Relaxed structures: P6/mmm YCo5(0001) on P-3m1 BaMg2Bi2(0001)

1 cell of YCo5(0001) on 1 of BaMg2Bi2(0001), with [2-1-10] along [11-20]; the film is strained by −1.2% and −1.2% in the plane and +1.4% along its normal. The learned potential PET-MAD placed the film on the substrate, for up to three pairs of terminations. DFT then relaxed up to 6 Å on each side of the interface, with the rest of the substrate held and the rest of the film rigid, and the same atoms of each slab alone.

The interface (3 Ba, 6 Bi, 15 Co, 6 Mg and 3 Y atoms), relaxed in r2SCAN+rVV10:
33
Lattice="4.8605 0 0 -2.4302 4.2093 0 0 0 48" pbc="T T F"
Mg 2.427 1.406 7.223
Bi -0.001 2.807 7.775
Ba 0.003 0.004 10.076
Bi 2.43 1.403 12.278
Mg 0 2.806 13.21
Mg 2.43 1.403 15.225
Bi 0 2.806 16.157
Ba 0 0 18.342
Bi 2.43 1.403 20.527
Mg 0 2.806 21.458
Mg 2.43 1.403 23.473
Bi 0 2.806 24.405
Ba 4.856 0.003 26.53
Bi 2.425 1.411 28.593
Mg -0.01 2.823 29.651
Co 1.194 0.717 30.991
Co 3.653 0.711 30.984
Co 2.414 2.828 30.99
Co 2.35 4.158 32.945
Co 2.505 1.434 32.971
Y -0.004 2.801 32.983
Co 1.209 0.695 34.915
Co 3.642 0.695 34.942
Co 2.424 2.798 34.94
Co 2.425 1.393 36.902
Y -0.005 2.796 36.902
Co 2.425 4.199 36.902
Co 1.21 0.691 38.872
Co 3.64 0.691 38.872
Co 2.425 2.796 38.872
Co 2.425 1.393 40.843
Y -0.005 2.796 40.843
Co 2.425 4.199 40.843

The strained slab of P6/mmm YCo5(0001) alone (15 Co and 3 Y atoms), relaxed in r2SCAN+rVV10:
18
Lattice="4.8605 0 0 -2.4302 4.2093 0 0 0 23.04" pbc="T T F"
Co 1.21 0.703 6.627
Co 3.641 0.704 6.632
Co 2.426 2.808 6.635
Y -0.005 2.807 8.54
Co 2.39 1.412 8.555
Co -2.4 4.202 8.555
Co 1.21 0.703 10.54
Co 3.641 0.703 10.515
Co 2.426 2.807 10.533
Co 4.856 0.001 12.505
Co 2.426 1.404 12.505
Y -0.005 2.807 12.505
Co 1.21 0.703 14.476
Co 3.641 0.703 14.476
Co 2.426 2.807 14.476
Co 4.856 0.001 16.446
Co 2.426 1.404 16.446
Y -0.005 2.807 16.446

The interface (3 Ba, 6 Bi, 15 Co, 6 Mg and 3 Y atoms), relaxed in r2SCAN+rVV10:
33
Lattice="4.8605 0 0 -2.4302 4.2093 0 0 0 48" pbc="T T F"
Mg 2.427 1.406 6.859
Bi -0.001 2.807 7.411
Ba 0.003 0.004 9.711
Bi 2.43 1.403 11.914
Mg 0 2.806 12.846
Mg 2.43 1.403 14.861
Bi 0 2.806 15.793
Ba 0 0 17.978
Bi 2.43 1.403 20.162
Mg 0 2.806 21.094
Mg 2.43 1.403 23.109
Bi 0 2.806 24.041
Ba -2.427 4.208 26.199
Bi 2.482 1.372 28.464
Mg 0.074 2.768 29.09
Co 1.542 1.938 31.274
Y 3.947 0.555 31.393
Co -0.934 3.387 31.436
Co 1.531 0.57 33.279
Co 0.33 2.646 33.266
Co 2.731 2.646 33.273
Y 3.977 0.541 35.252
Co 1.55 1.944 35.278
Co -0.883 3.344 35.261
Co 1.55 0.538 37.233
Co 0.335 2.643 37.233
Co 2.765 2.643 37.233
Y 3.98 0.538 39.204
Co 1.55 1.942 39.204
Co -0.88 3.345 39.204
Co 1.55 0.538 41.174
Co 0.335 2.643 41.174
Co 2.765 2.643 41.174

The strained slab of P6/mmm YCo5(0001) alone (15 Co and 3 Y atoms), relaxed in r2SCAN+rVV10:
18
Lattice="4.8605 0 0 -2.4302 4.2093 0 0 0 23.04" pbc="T T F"
Y 3.982 0.537 6.562
Co 1.537 1.926 6.665
Co -0.864 3.357 6.665
Co 1.552 0.537 8.543
Co 0.336 2.641 8.539
Co 2.766 2.641 8.537
Y 3.982 0.536 10.511
Co 1.548 1.939 10.541
Co -0.875 3.344 10.541
Co 1.552 0.536 12.505
Co 0.337 2.641 12.505
Co 2.767 2.641 12.505
Y 3.982 0.536 14.476
Co 1.552 1.94 14.476
Co -0.879 3.343 14.476
Co 1.552 0.536 16.446
Co 0.337 2.641 16.446
Co 2.767 2.641 16.446
